Relaxed structures from a DFT study of an O vacancy holding one H in amorphous In-Ga-Zn oxide (In:Ga:Zn = 1:1:2)

They can include metastable forms and reference structures, such as a clean host or a free molecule. Learned potentials proposed many of the starting structures, and made any amorphous part.

A periodic cell (Ga18HIn18O89Zn36, charge +1), relaxed in r2SCAN:
162
Lattice="12.7859 0 0 0 12.7859 0 0 0 12.7859" pbc="T T T"
O 10.992 7.554 0.041
O 12.271 4.519 0.073
Ga 12.63 8.437 0.199
Zn 10.986 11.501 0.281
O 12.508 10.275 0.435
O 2.86 5.58 0.496
In 4.694 10.167 0.467
In 11.539 2.256 0.644
Zn 8.485 3.119 0.643
Zn 7.343 7.289 0.652
H 6.895 10.026 0.737
O 9.595 10.209 0.727
O 4.875 12.281 0.736
In 10.472 5.534 0.913
O 6.635 2.623 0.989
O 7.985 12.68 1.017
O 2.692 10.056 1.161
O 1.495 12.734 1.241
In 0.957 5.517 1.268
O 11.184 0.289 1.384
Ga 1.131 10.959 1.362
Ga 8.1 10.941 1.47
Zn 6.334 0.723 1.605
O 10.098 3.469 1.63
In 4.447 6.499 1.583
O 0.691 7.614 1.585
Zn 10.025 8.569 1.641
O 8.977 6.928 1.694
O 0.263 2.507 2.089
O 6.294 7.404 2.372
O 11.84 5.585 2.494
O 4.736 4.715 2.647
Zn 4.223 11.951 2.623
O 4.852 10.006 2.75
Zn 6.264 3.587 2.89
In 1.494 1.074 3.023
O 1.603 4.692 3.105
O 0.885 10.412 3.138
Ga 10.982 0.389 3.163
O 3.258 2.182 3.221
Zn 7.913 6.272 3.194
O 3.194 7.29 3.188
Zn 12.299 7.285 3.214
In 2.806 9.295 3.193
O 7.957 10.338 3.227
Zn 12.489 3.861 3.319
O 11.046 8.724 3.289
O 5.699 0.244 3.408
O 7.924 4.402 3.366
Zn 9.602 3.513 3.536
Ga 3.304 3.975 3.465
O 9.558 1.44 3.67
In 6.305 8.838 3.874
Ga 12.077 10.085 3.948
O 10.757 11.459 3.921
O 2.908 12.5 3.961
O 12.486 0.831 4.176
Zn 2.071 6.215 4.338
Ga 9.121 10.822 4.545
Ga 4.333 1.238 4.555
O 5.585 2.718 4.609
O 11.125 3.884 4.68
O 8.002 7.49 4.728
Zn 6.329 11.876 4.903
O 0.292 6.681 4.964
O 3.142 4.734 5.222
Ga 8.926 1.175 5.333
O 3.067 9.699 5.269
O 8.258 12.263 5.506
Zn 11.56 5.496 5.592
O 6.576 10.027 5.57
O 5.106 7.481 5.744
O 12.557 9.655 5.686
Zn 3.059 11.576 5.723
Ga 12.211 1.15 5.936
O 4.876 12.563 5.917
O 8.107 2.656 6.019
O 3.322 1.782 6.069
Zn 6.967 6.603 6.077
Zn 9.344 8.092 6.062
O 9.659 10.025 6.124
Ga 6.336 3.192 6.18
Zn 4.49 5.675 6.23
O 10.417 1.385 6.497
Ga 3.765 8.558 6.509
O 6.332 4.955 6.717
O 10.939 7.195 6.704
In 0.308 7.914 6.673
O 0.558 2.288 6.837
Zn 9.568 3.424 6.913
In 2.514 3.46 6.897
O 12.701 12.497 6.932
O 2.335 7.557 7.126
In 11.657 10.777 7.138
O 10.957 4.577 7.302
Ga 6.481 9.331 7.279
Zn 8.554 11.302 7.319
O 7.689 7.888 7.45
In 4.307 0.713 7.703
O 1.051 4.79 7.696
O 2.635 11.917 7.666
O 5.721 2.436 7.807
O 4.764 9.263 7.921
Zn 1.284 0.685 8.037
O 3.795 4.954 7.957
In 12.413 3.431 8.338
O 10.224 11.548 8.407
O 7.983 0.312 8.534
O 7.291 10.451 8.501
In 10.054 0.845 8.561
O 2.786 1.98 8.644
In 10.989 6.206 8.638
O 0.293 9.935 8.554
In 2.19 6.157 8.747
O 9.187 2.791 8.813
O 0.061 7.199 8.787
Zn 5.304 4.757 9.112
Ga 1.756 11.017 9.075
In 7.167 2.13 9.241
Zn 7.762 7.145 9.197
O 11.834 1.598 9.257
O 5.168 12.364 9.305
Zn 4.568 10.413 9.514
Ga 6.973 11.926 9.643
O 6.223 6.288 9.9
O 9.367 6.33 9.867
Ga 12.557 8.721 9.869
O 1.085 12.541 9.886
O 11.541 4.45 10
O 10.768 9.02 10.156
O 2.809 10.023 10.156
Ga 3.14 2.6 10.316
Zn 10.073 10.819 10.26
O 3.228 6.75 10.426
O 1.911 3.988 10.53
Ga 12.388 0.493 10.649
O 7.321 3.704 10.588
In 9.587 3.816 10.645
O 4.603 3.721 10.753
O 8.3 11.473 10.93
O 6.675 1.032 11.091
Zn 5.114 7.151 11.227
O 5.585 10.655 11.249
O 11.029 12.224 11.229
Zn 0.185 3.845 11.258
Zn 9.77 7.766 11.312
O 0.727 8.323 11.368
Zn 2.664 8.473 11.363
O 3.442 1.267 11.544
Zn 3.233 5.088 11.535
Zn 7.241 5.434 11.482
Zn 4.97 12.762 11.541
O 7.872 8.089 11.662
Zn 7.365 9.906 11.669
O 0.19 1.777 11.871
Zn 5.98 2.847 11.926
Zn 8.487 0.47 12.001
O 9.638 2.102 12.002
O 8.944 4.909 12.345
Zn 1.888 0.923 12.496
O 4.258 8.261 12.545
O 5.923 6.058 12.747

A periodic cell (Ga18HIn18O89Zn36, charge +1), relaxed in HSE06:
162
Lattice="12.7859 0 0 0 12.7859 0 0 0 12.7859" pbc="T T T"
O 10.996 7.558 0.028
O 12.297 4.542 0.083
Ga 12.635 8.433 0.177
Zn 11.019 11.49 0.288
O 12.539 10.265 0.447
O 2.875 5.593 0.505
In 4.694 10.168 0.47
Zn 8.493 3.131 0.642
In 11.535 2.233 0.662
Zn 7.344 7.306 0.654
O 9.612 10.211 0.733
O 4.88 12.268 0.743
H 6.904 10.019 0.751
In 10.491 5.537 0.897
O 6.643 2.615 0.993
O 7.981 12.673 1.013
O 2.723 10.085 1.219
In 0.973 5.529 1.263
O 1.484 12.722 1.263
O 11.183 0.281 1.4
Ga 1.143 10.944 1.399
Ga 8.123 10.943 1.464
Zn 6.334 0.713 1.611
O 10.118 3.471 1.614
In 4.457 6.477 1.604
O 0.692 7.606 1.555
Zn 10.042 8.562 1.636
O 8.988 6.922 1.678
O 0.246 2.484 2.103
O 6.29 7.408 2.369
O 11.838 5.596 2.481
Zn 4.226 11.944 2.628
O 4.724 4.704 2.665
O 4.879 10.002 2.752
Zn 6.26 3.581 2.9
In 1.494 1.07 3.029
O 1.602 4.693 3.089
Ga 11.005 0.386 3.177
O 3.24 2.18 3.239
Zn 7.93 6.273 3.182
O 3.185 7.287 3.176
Zn 12.316 7.29 3.193
In 2.843 9.289 3.214
O 7.99 10.346 3.222
O 0.895 10.379 3.162
Zn 12.481 3.876 3.297
O 7.929 4.4 3.328
O 11.064 8.727 3.285
O 5.692 0.242 3.414
Zn 9.602 3.506 3.519
Ga 3.289 3.968 3.475
O 9.58 1.432 3.674
In 6.362 8.87 3.831
O 10.777 11.46 3.935
Ga 12.084 10.077 3.966
O 2.909 12.506 3.966
O 12.501 0.832 4.193
Zn 2.067 6.206 4.333
Ga 9.139 10.838 4.548
Ga 4.324 1.236 4.563
O 5.585 2.702 4.613
O 11.117 3.895 4.666
O 7.995 7.501 4.707
Zn 6.327 11.888 4.915
O 0.288 6.682 4.961
O 3.115 4.72 5.23
Ga 8.94 1.18 5.331
O 3.073 9.699 5.274
O 6.566 10.024 5.55
O 8.267 12.271 5.501
Zn 11.533 5.502 5.579
O 12.534 9.647 5.71
Zn 3.062 11.577 5.73
O 5.069 7.458 5.766
Ga 12.221 1.157 5.948
O 4.87 12.573 5.922
O 8.121 2.661 5.998
O 3.324 1.791 6.084
Zn 6.928 6.634 6.052
Zn 9.329 8.1 6.059
O 9.662 10.03 6.119
Ga 6.349 3.184 6.172
Zn 4.494 5.64 6.22
O 10.425 1.388 6.498
Ga 3.756 8.552 6.514
O 6.339 4.951 6.654
O 10.917 7.171 6.69
In 0.281 7.899 6.661
O 0.557 2.291 6.861
Zn 9.566 3.423 6.926
In 2.52 3.456 6.921
O 12.707 12.502 6.931
O 2.305 7.579 7.132
In 11.673 10.793 7.153
O 10.968 4.568 7.309
Ga 6.468 9.343 7.26
Zn 8.568 11.297 7.313
O 7.669 7.898 7.43
In 4.319 0.723 7.7
O 2.637 11.924 7.675
O 5.748 2.422 7.797
O 1.071 4.765 7.754
O 4.761 9.269 7.911
Zn 1.306 0.691 8.033
O 3.796 4.955 7.959
In 12.407 3.43 8.35
O 10.231 11.567 8.393
O 7.993 0.33 8.543
In 10.046 0.857 8.547
O 7.282 10.466 8.472
In 10.98 6.195 8.629
O 0.28 9.959 8.573
O 2.815 1.98 8.654
In 2.202 6.177 8.72
O 9.173 2.795 8.816
O 0.028 7.211 8.764
Ga 1.744 11.034 9.079
In 7.162 2.135 9.249
Zn 5.256 4.771 9.168
Zn 7.748 7.128 9.161
O 11.803 1.609 9.269
O 5.18 12.368 9.281
Zn 4.56 10.435 9.497
Ga 6.976 11.935 9.62
O 9.367 6.363 9.837
O 6.224 6.286 9.909
Ga 12.539 8.724 9.856
O 1.071 12.559 9.877
O 11.522 4.437 10.004
O 2.806 10.039 10.141
O 10.762 9.033 10.158
Zn 10.074 10.835 10.25
Ga 3.139 2.573 10.339
O 3.216 6.728 10.413
Ga 12.373 0.497 10.644
O 7.328 3.692 10.607
O 1.904 3.933 10.585
In 9.588 3.782 10.655
O 4.594 3.703 10.77
O 8.29 11.476 10.911
O 6.662 1.033 11.08
Zn 5.115 7.148 11.246
O 11.045 12.207 11.236
Zn 0.162 3.83 11.27
Zn 9.758 7.775 11.302
O 0.721 8.331 11.344
Zn 2.663 8.473 11.322
O 5.569 10.674 11.251
Zn 3.199 5.076 11.541
Zn 7.254 5.439 11.482
Zn 4.969 12.746 11.546
O 3.427 1.236 11.555
O 7.864 8.105 11.671
Zn 7.345 9.919 11.657
O 0.163 1.76 11.888
Zn 5.983 2.836 11.933
Zn 8.462 0.466 11.997
O 9.632 2.091 12.003
O 8.973 4.912 12.326
Zn 1.867 0.915 12.513
O 4.247 8.293 12.515
O 5.928 6.064 12.753

A periodic cell (Ga18In18O90Zn36), relaxed in r2SCAN:
162
Lattice="12.7859 0 0 0 12.7859 0 0 0 12.7859" pbc="T T T"
O 12.268 4.527 0.038
O 11.007 7.533 0.006
Ga 12.646 8.418 0.153
Zn 11.05 11.48 0.266
O 12.588 10.254 0.398
O 2.891 5.577 0.482
In 4.856 10.135 0.479
In 11.528 2.245 0.596
Zn 8.494 3.107 0.603
Zn 7.242 7.597 0.746
O 6.929 9.605 0.672
O 4.887 12.258 0.701
O 9.687 10.203 0.756
In 10.445 5.538 0.907
O 6.653 2.582 0.981
O 7.961 12.571 0.992
In 0.968 5.498 1.225
O 1.454 12.715 1.217
O 2.834 10.152 1.263
O 11.165 0.288 1.357
Ga 1.195 10.92 1.361
O 0.716 7.593 1.531
Ga 8.121 10.827 1.461
Zn 6.346 0.663 1.575
O 10.108 3.455 1.609
In 4.472 6.439 1.623
O 8.923 6.972 1.641
Zn 10.053 8.547 1.635
O 0.283 2.502 2.018
O 11.838 5.586 2.461
O 6.247 7.292 2.535
O 4.737 4.622 2.598
Zn 4.181 11.902 2.569
Zn 6.291 3.535 2.876
O 4.895 10 2.877
In 1.473 1.054 2.995
Ga 10.955 0.365 3.134
O 1.607 4.673 3.07
O 0.902 10.365 3.124
O 3.244 2.146 3.194
Zn 7.907 6.258 3.178
O 3.185 7.261 3.174
Zn 12.346 7.277 3.178
In 2.868 9.281 3.233
Zn 12.49 3.841 3.259
O 7.942 4.381 3.332
O 11.077 8.697 3.272
O 7.979 10.304 3.255
O 5.673 0.206 3.367
Ga 3.298 3.934 3.442
Zn 9.611 3.489 3.516
O 9.537 1.418 3.651
In 6.331 8.806 3.933
Ga 12.087 10.07 3.928
O 10.764 11.446 3.927
O 2.88 12.473 3.928
O 12.455 0.855 4.133
Zn 2.074 6.184 4.324
Ga 4.335 1.198 4.512
O 5.592 2.678 4.583
O 11.152 3.862 4.634
Ga 9.124 10.811 4.565
O 8.04 7.448 4.762
O 0.302 6.665 4.939
Zn 6.31 11.821 4.855
O 3.155 4.713 5.191
Ga 8.914 1.163 5.321
O 3.03 9.669 5.309
O 8.244 12.255 5.504
Zn 11.568 5.476 5.554
O 6.614 10.011 5.616
O 12.547 9.64 5.666
Zn 3.046 11.563 5.686
O 5.119 7.471 5.763
Ga 12.182 1.136 5.903
O 4.867 12.545 5.868
O 3.322 1.776 6.025
O 8.101 2.654 5.983
Zn 6.997 6.598 6.136
Zn 9.347 8.084 6.095
O 9.66 10.022 6.146
Ga 6.328 3.175 6.156
Zn 4.499 5.661 6.211
O 10.399 1.375 6.49
Ga 3.776 8.54 6.53
In 0.324 7.909 6.644
O 6.325 4.936 6.676
O 10.96 7.176 6.678
O 0.553 2.262 6.791
In 2.517 3.446 6.87
Zn 9.531 3.422 6.917
O 12.702 12.468 6.857
O 2.342 7.522 7.109
In 11.626 10.771 7.104
O 10.954 4.548 7.254
Ga 6.505 9.309 7.322
Zn 8.515 11.332 7.338
O 7.706 7.865 7.516
In 4.306 0.724 7.649
O 1.04 4.764 7.649
O 2.624 11.924 7.605
O 5.72 2.44 7.787
O 3.793 4.928 7.934
O 4.772 9.252 7.929
Zn 1.281 0.68 7.968
In 12.405 3.398 8.294
O 10.22 11.559 8.392
O 0.289 9.916 8.491
O 7.283 10.463 8.524
O 7.95 0.306 8.557
In 10.005 0.849 8.569
O 2.773 1.99 8.61
In 10.999 6.177 8.594
In 2.175 6.117 8.723
O 9.148 2.802 8.799
O 0.072 7.172 8.751
Ga 1.737 11.022 8.996
Zn 5.295 4.758 9.113
O 11.813 1.572 9.212
O 5.136 12.432 9.239
In 7.134 2.125 9.258
Zn 7.773 7.281 9.363
Zn 4.552 10.477 9.459
Ga 6.919 11.911 9.713
O 9.397 6.187 9.835
Ga 12.568 8.704 9.812
O 1.083 12.547 9.808
O 6.204 6.256 9.905
O 11.561 4.41 9.956
O 10.786 8.992 10.091
O 2.795 10.044 10.074
Zn 10.092 10.8 10.236
Ga 3.129 2.592 10.291
O 3.207 6.734 10.387
O 1.91 3.993 10.505
Ga 12.398 0.483 10.6
O 7.298 3.715 10.614
In 9.556 3.889 10.598
O 4.592 3.702 10.756
O 8.37 11.499 10.914
O 6.663 1.016 11.094
O 5.688 10.778 11.085
Zn 0.179 3.835 11.226
Zn 5.107 7.194 11.178
O 7.935 8.071 11.221
O 11.096 12.174 11.213
Zn 9.83 7.703 11.256
O 0.729 8.308 11.315
Zn 2.656 8.499 11.263
O 3.408 1.257 11.523
Zn 3.235 5.096 11.509
Zn 7.221 5.479 11.537
Zn 7.423 9.873 11.532
Zn 4.938 12.761 11.526
O 0.185 1.772 11.826
Zn 5.983 2.822 11.922
Zn 8.508 0.436 12.011
O 9.634 2.1 11.962
O 8.93 4.899 12.354
O 4.228 8.374 12.386
Zn 1.865 0.921 12.492
O 5.965 6.254 12.78

A periodic cell (Ga18HIn18O89Zn36, net moment 1 μB), relaxed in r2SCAN:
162
Lattice="12.7859 0 0 0 12.7859 0 0 0 12.7859" pbc="T T T"
O 12.169 4.519 0.002
O 10.979 7.542 0.106
Ga 12.637 8.413 0.236
Zn 11.117 11.515 0.218
O 12.652 10.277 0.439
O 5.004 12.034 0.437
Zn 8.453 3.126 0.53
In 4.808 9.879 0.458
H 6.988 10.19 0.534
In 11.515 2.311 0.571
O 2.752 5.367 0.558
O 9.671 10.283 0.634
Zn 7.207 7.344 0.803
O 8.006 0.007 0.904
In 10.39 5.542 0.917
O 6.598 2.701 0.954
O 1.518 12.784 1.196
O 11.232 0.332 1.305
In 0.849 5.368 1.309
Ga 8.158 11.042 1.338
Ga 1.232 10.992 1.414
Zn 6.332 0.752 1.522
In 4.184 6.644 1.494
O 2.976 10.377 1.535
O 10.039 3.448 1.573
O 0.685 7.502 1.571
Zn 9.971 8.634 1.584
O 8.868 7.008 1.784
O 5.755 8.231 1.815
O 0.257 2.64 2.016
Zn 4.073 11.903 2.417
O 11.714 5.55 2.546
O 4.718 4.943 2.668
Zn 6.226 3.742 2.804
In 1.48 1.188 2.958
Ga 10.957 0.369 3.082
O 0.862 10.429 3.144
O 7.936 10.422 3.054
O 5.521 0.234 3.186
O 3.233 2.314 3.169
O 1.528 4.74 3.223
Zn 12.299 7.282 3.186
O 11.053 8.731 3.188
O 7.922 4.464 3.325
O 3.097 7.387 3.32
Zn 12.412 3.824 3.403
Zn 9.5 3.392 3.463
Ga 3.304 4.104 3.463
Zn 8.399 6.289 3.472
In 2.784 9.408 3.476
O 4.791 10.256 3.539
O 9.493 1.365 3.574
O 10.708 11.461 3.833
In 6.064 8.596 3.896
Ga 12.022 10.1 3.914
O 2.849 12.611 3.925
O 12.457 0.875 4.084
Ga 4.32 1.244 4.418
Ga 9.015 10.827 4.441
O 5.619 2.695 4.466
Zn 1.979 6.247 4.474
Zn 6.037 11.53 4.613
O 10.98 3.758 4.693
O 0.103 6.686 5.016
O 3.228 4.818 5.24
O 9.371 6.509 5.184
Ga 8.895 1.106 5.26
Zn 11.218 5.588 5.333
O 6.877 9.842 5.447
O 8.174 12.239 5.43
O 12.549 9.655 5.615
O 2.743 9.752 5.551
O 5.1 7.622 5.714
Zn 3.021 11.663 5.68
O 4.896 12.474 5.846
Ga 12.232 1.059 5.878
O 8.164 2.653 5.896
O 3.418 1.776 6.016
Zn 7.665 6.136 6.012
O 9.707 10.055 5.984
Ga 6.367 3.1 6.061
Zn 4.664 5.765 6.196
Zn 9.582 8.164 6.229
O 10.425 1.334 6.403
O 6.416 4.893 6.519
Ga 3.708 8.579 6.551
Zn 9.721 3.428 6.675
In 0.366 7.971 6.701
O 0.58 2.232 6.75
In 2.666 3.462 6.87
O 12.722 12.422 6.887
O 2.353 7.433 7.061
Ga 6.514 9.124 7.107
In 11.637 10.7 7.116
Zn 8.546 11.255 7.145
O 10.972 4.759 7.187
O 7.784 7.715 7.261
O 11.118 7.825 7.315
In 4.363 0.646 7.647
O 5.793 2.278 7.663
O 1.165 4.691 7.667
O 2.673 11.991 7.68
O 3.953 4.984 7.94
O 4.833 9.228 7.869
Zn 1.293 0.718 7.997
In 12.394 3.449 8.163
O 7.348 10.321 8.319
O 10.181 11.537 8.343
O 7.962 0.331 8.509
In 10.029 0.857 8.464
O 0.333 9.918 8.526
O 2.885 1.99 8.614
O 9.201 2.833 8.678
In 2.244 6.08 8.745
In 11.138 6.24 8.684
O 0.271 7.109 8.936
Zn 7.849 7.035 9.04
Ga 1.773 11.047 9.049
O 11.836 1.596 9.127
In 7.182 2.206 9.181
Zn 5.31 4.959 9.29
Ga 7.051 11.785 9.43
O 5.228 12.15 9.505
Zn 4.63 10.18 9.56
O 9.423 6.278 9.834
Ga 12.569 8.699 9.832
O 11.555 4.412 9.89
O 6.267 6.509 9.897
O 1.081 12.567 9.859
O 2.797 10.003 10.106
O 10.801 9.039 10.218
Zn 10.067 10.826 10.207
Ga 3.145 2.687 10.28
O 7.26 3.92 10.406
O 3.325 6.76 10.375
In 9.526 3.931 10.517
O 1.916 4.077 10.489
Ga 12.353 0.534 10.558
O 4.579 3.813 10.78
O 8.204 11.407 10.859
O 6.635 1.238 11.064
Zn 0.175 3.9 11.182
Zn 5.149 7.502 11.241
Zn 2.558 8.416 11.237
O 5.573 9.522 11.171
O 11.018 12.24 11.166
Zn 9.835 7.729 11.306
O 0.659 8.319 11.383
Zn 4.971 0.119 11.465
O 3.409 1.341 11.508
Zn 7.265 5.686 11.492
Zn 3.244 5.19 11.566
Zn 7.476 9.75 11.615
O 0.152 1.814 11.791
O 8.012 7.945 11.829
Zn 8.409 0.541 11.87
O 9.579 2.17 11.856
Zn 6.006 3.017 11.881
O 8.901 4.936 12.316
Zn 1.835 0.944 12.406
O 5.823 6.192 12.71
O 3.767 8.146 12.709

A periodic cell (Ga18HIn18O89Zn36, net moment 1 μB), relaxed in HSE06:
162
Lattice="12.7859 0 0 0 12.7859 0 0 0 12.7859" pbc="T T T"
O 12.195 4.519 0.019
O 10.99 7.546 0.091
Ga 12.643 8.42 0.216
Zn 11.129 11.509 0.229
O 4.993 11.985 0.434
Zn 8.469 3.146 0.528
In 4.794 9.86 0.452
O 12.668 10.274 0.453
In 11.516 2.292 0.592
O 2.755 5.386 0.55
H 6.992 10.172 0.556
O 9.677 10.287 0.652
Zn 7.215 7.363 0.802
In 10.412 5.545 0.902
O 7.998 12.783 0.909
O 6.612 2.706 0.955
O 1.533 12.77 1.216
O 11.235 0.325 1.324
In 0.859 5.395 1.294
Ga 1.243 10.979 1.433
Ga 8.166 11.04 1.352
In 4.188 6.645 1.485
O 0.677 7.503 1.546
O 2.979 10.357 1.545
Zn 6.37 0.782 1.566
O 10.06 3.452 1.568
Zn 9.988 8.631 1.582
O 8.883 7.006 1.769
O 5.741 8.238 1.811
O 0.24 2.603 2.036
Zn 4.085 11.905 2.403
O 11.716 5.562 2.526
O 4.697 4.944 2.663
Zn 6.219 3.762 2.814
In 1.482 1.176 2.965
Ga 10.978 0.368 3.1
O 7.954 10.45 3.072
O 5.52 0.242 3.19
O 3.218 2.311 3.177
O 1.522 4.739 3.188
Zn 12.3 7.286 3.169
O 11.068 8.741 3.189
O 0.873 10.411 3.157
O 7.926 4.462 3.303
O 3.072 7.392 3.286
Zn 12.401 3.84 3.377
Zn 9.503 3.391 3.456
Ga 3.287 4.098 3.451
Zn 8.423 6.281 3.454
In 2.804 9.405 3.475
O 4.798 10.251 3.538
O 9.516 1.363 3.586
In 6.06 8.594 3.898
Ga 12.033 10.101 3.925
O 10.729 11.465 3.854
O 2.856 12.617 3.923
O 12.474 0.87 4.104
Ga 4.316 1.247 4.422
Zn 1.968 6.243 4.44
O 5.615 2.693 4.471
Ga 9.034 10.842 4.454
Zn 6.021 11.524 4.612
O 10.98 3.781 4.685
O 0.101 6.687 5.003
O 3.19 4.805 5.226
O 9.339 6.511 5.187
Ga 8.908 1.114 5.264
Zn 11.198 5.6 5.354
O 8.207 12.248 5.447
O 2.762 9.758 5.536
O 6.861 9.845 5.45
O 12.538 9.66 5.634
O 5.056 7.606 5.675
Zn 3.024 11.668 5.678
O 4.895 12.495 5.844
Ga 12.239 1.074 5.889
O 8.167 2.653 5.889
O 3.418 1.792 6.025
Zn 7.608 6.189 6.002
O 9.713 10.055 5.992
Ga 6.373 3.096 6.059
Zn 4.647 5.746 6.151
Zn 9.571 8.165 6.234
O 10.434 1.349 6.41
O 6.398 4.891 6.48
Ga 3.707 8.578 6.541
Zn 9.721 3.428 6.676
In 0.339 7.963 6.681
O 0.579 2.237 6.775
In 2.66 3.467 6.877
O 12.731 12.434 6.884
O 2.321 7.473 7.067
Ga 6.521 9.16 7.117
In 11.651 10.73 7.118
O 10.985 4.738 7.203
Zn 8.564 11.262 7.152
O 7.763 7.732 7.274
O 11.116 7.749 7.276
In 4.367 0.66 7.637
O 5.814 2.27 7.665
O 1.169 4.67 7.71
O 2.68 11.996 7.681
O 3.921 5.006 7.91
O 4.838 9.215 7.856
Zn 1.314 0.722 7.996
In 12.391 3.443 8.181
O 7.346 10.352 8.318
O 10.195 11.563 8.334
O 7.974 0.353 8.538
In 10.022 0.876 8.459
O 0.316 9.935 8.531
O 2.911 1.988 8.618
O 9.192 2.839 8.685
In 2.225 6.112 8.712
In 11.136 6.219 8.688
O 0.249 7.11 8.936
Zn 7.846 7.027 9.044
Ga 1.768 11.052 9.042
O 11.815 1.6 9.144
In 7.179 2.218 9.194
Zn 5.216 5.015 9.303
Ga 7.053 11.809 9.437
Zn 4.631 10.183 9.548
O 5.232 12.146 9.498
O 9.429 6.28 9.823
Ga 12.558 8.704 9.821
O 1.076 12.573 9.845
O 11.548 4.398 9.9
O 6.271 6.484 9.902
O 2.796 10 10.08
O 10.792 9.036 10.194
Zn 10.07 10.835 10.197
Ga 3.151 2.664 10.292
O 3.315 6.73 10.347
O 7.302 3.877 10.466
In 9.535 3.904 10.532
O 1.91 4.02 10.529
Ga 12.35 0.526 10.555
O 4.58 3.801 10.766
O 8.205 11.409 10.854
O 6.621 1.221 11.056
Zn 0.16 3.869 11.194
Zn 2.565 8.406 11.208
O 5.567 9.517 11.169
O 11.047 12.212 11.17
Zn 5.175 7.498 11.258
Zn 9.831 7.73 11.298
O 0.661 8.345 11.365
Zn 4.959 0.097 11.474
O 3.404 1.329 11.524
Zn 7.275 5.665 11.494
Zn 3.211 5.171 11.554
Zn 7.461 9.762 11.619
O 0.134 1.788 11.809
O 8.009 7.956 11.815
Zn 8.387 0.543 11.879
O 9.584 2.159 11.866
Zn 6.006 2.998 11.88
O 8.94 4.943 12.309
Zn 1.825 0.947 12.427
O 5.844 6.194 12.717
O 3.769 8.134 12.688

A periodic cell (Ga18HIn18O89Zn36, charge -1), relaxed in r2SCAN:
162
Lattice="12.7859 0 0 0 12.7859 0 0 0 12.7859" pbc="T T T"
O 10.98 7.534 0.1
Ga 12.635 8.406 0.232
Zn 11.151 11.507 0.228
O 12.687 10.269 0.45
O 5.029 12.025 0.449
In 4.831 9.851 0.47
H 7.028 10.195 0.527
In 11.527 2.314 0.565
Zn 8.456 3.137 0.557
O 2.763 5.36 0.557
O 9.704 10.279 0.636
Zn 7.209 7.348 0.8
O 8.027 0.004 0.925
O 6.601 2.687 0.96
In 10.367 5.547 0.956
O 1.537 12.757 1.2
O 11.252 0.333 1.304
In 0.855 5.364 1.296
Ga 8.187 11.033 1.341
Ga 1.273 10.96 1.436
Zn 6.344 0.738 1.533
In 4.199 6.648 1.487
O 10.061 3.44 1.571
O 0.695 7.494 1.554
Zn 9.967 8.622 1.593
O 3.022 10.362 1.564
O 5.744 8.268 1.742
O 8.875 7 1.778
O 0.292 2.617 1.993
Zn 4.119 11.868 2.44
O 11.748 5.539 2.536
O 4.724 4.932 2.654
Zn 6.25 3.757 2.809
In 1.504 1.168 2.956
Ga 10.974 0.381 3.081
O 7.993 10.393 3.055
O 5.542 0.216 3.206
O 3.251 2.298 3.178
O 7.957 4.505 3.207
O 1.546 4.716 3.209
Zn 12.312 7.276 3.179
O 11.093 8.742 3.166
O 0.914 10.403 3.163
O 3.087 7.352 3.308
Zn 12.452 3.801 3.389
Zn 9.514 3.444 3.472
Ga 3.323 4.093 3.465
Zn 8.156 6.412 3.479
In 2.871 9.376 3.503
O 9.515 1.384 3.567
O 4.88 10.174 3.55
O 10.748 11.469 3.836
In 6.262 8.507 3.894
Ga 12.061 10.1 3.913
O 2.873 12.591 3.929
O 12.481 0.877 4.086
Ga 4.343 1.236 4.431
Ga 9.052 10.843 4.443
O 5.624 2.708 4.473
Zn 1.968 6.225 4.462
Zn 6.009 11.475 4.643
O 11.031 3.727 4.665
O 0.101 6.665 5.01
O 3.225 4.809 5.245
O 9.389 6.487 5.161
Ga 8.917 1.135 5.254
Zn 11.149 5.574 5.265
O 8.235 12.255 5.44
O 6.888 9.899 5.503
O 12.566 9.65 5.618
O 2.76 9.753 5.563
Zn 3.015 11.664 5.692
Zn 7.434 6.375 5.795
O 5.086 7.623 5.817
Ga 12.223 1.054 5.878
O 8.161 2.678 5.873
O 4.897 12.485 5.854
O 3.411 1.77 6.017
O 9.72 10.028 5.973
Ga 6.37 3.152 6.063
Zn 4.643 5.762 6.234
Zn 9.587 8.117 6.177
O 10.429 1.364 6.409
O 6.431 4.937 6.508
Ga 3.693 8.583 6.601
Zn 9.635 3.489 6.738
In 0.344 7.945 6.688
O 0.583 2.211 6.763
In 2.654 3.453 6.873
O 12.689 12.408 6.89
O 2.324 7.448 7.105
Ga 6.477 9.143 7.127
In 11.613 10.669 7.118
Zn 8.52 11.197 7.12
O 10.96 4.759 7.17
O 7.757 7.744 7.24
O 11.105 7.88 7.344
In 4.365 0.657 7.654
O 5.79 2.304 7.661
O 1.145 4.677 7.662
O 2.663 11.993 7.683
O 4.804 9.287 7.903
Zn 1.285 0.708 7.991
O 3.925 4.963 7.957
In 12.362 3.441 8.142
O 10.154 11.526 8.338
In 10.005 0.847 8.443
O 7.339 10.324 8.354
O 7.943 0.353 8.524
O 0.319 9.921 8.541
O 2.887 1.987 8.622
O 9.181 2.84 8.683
In 11.105 6.242 8.66
In 2.21 6.061 8.757
O 0.24 7.086 8.946
Zn 7.828 6.985 8.966
O 11.799 1.596 9.128
Ga 1.757 11.047 9.052
In 7.161 2.216 9.197
Zn 5.291 4.965 9.297
Ga 7.049 11.798 9.439
O 5.225 12.176 9.518
Zn 4.62 10.212 9.597
O 9.396 6.265 9.819
Ga 12.545 8.687 9.825
O 1.071 12.578 9.847
O 11.542 4.41 9.876
O 6.26 6.509 9.886
O 2.784 10.031 10.133
O 10.783 9.036 10.226
Zn 10.057 10.827 10.207
Ga 3.138 2.686 10.289
O 7.257 3.922 10.423
O 3.317 6.756 10.361
Ga 12.339 0.535 10.548
In 9.524 3.926 10.529
O 1.913 4.083 10.488
O 4.575 3.807 10.785
O 8.203 11.422 10.871
O 6.628 1.246 11.082
Zn 0.165 3.913 11.168
Zn 5.146 7.501 11.241
Zn 2.545 8.417 11.226
O 5.578 9.525 11.181
O 11.034 12.219 11.171
Zn 9.826 7.713 11.305
O 0.646 8.315 11.371
Zn 4.97 0.13 11.49
O 3.395 1.34 11.519
Zn 7.284 5.711 11.48
Zn 3.251 5.198 11.566
Zn 7.484 9.751 11.611
O 0.151 1.811 11.779
O 8.006 7.941 11.822
Zn 8.403 0.546 11.886
O 9.575 2.167 11.86
Zn 6.012 3.036 11.898
O 8.906 4.937 12.319
Zn 1.818 0.938 12.415
O 5.822 6.174 12.694
O 3.749 8.137 12.683
O 12.168 4.514 12.782
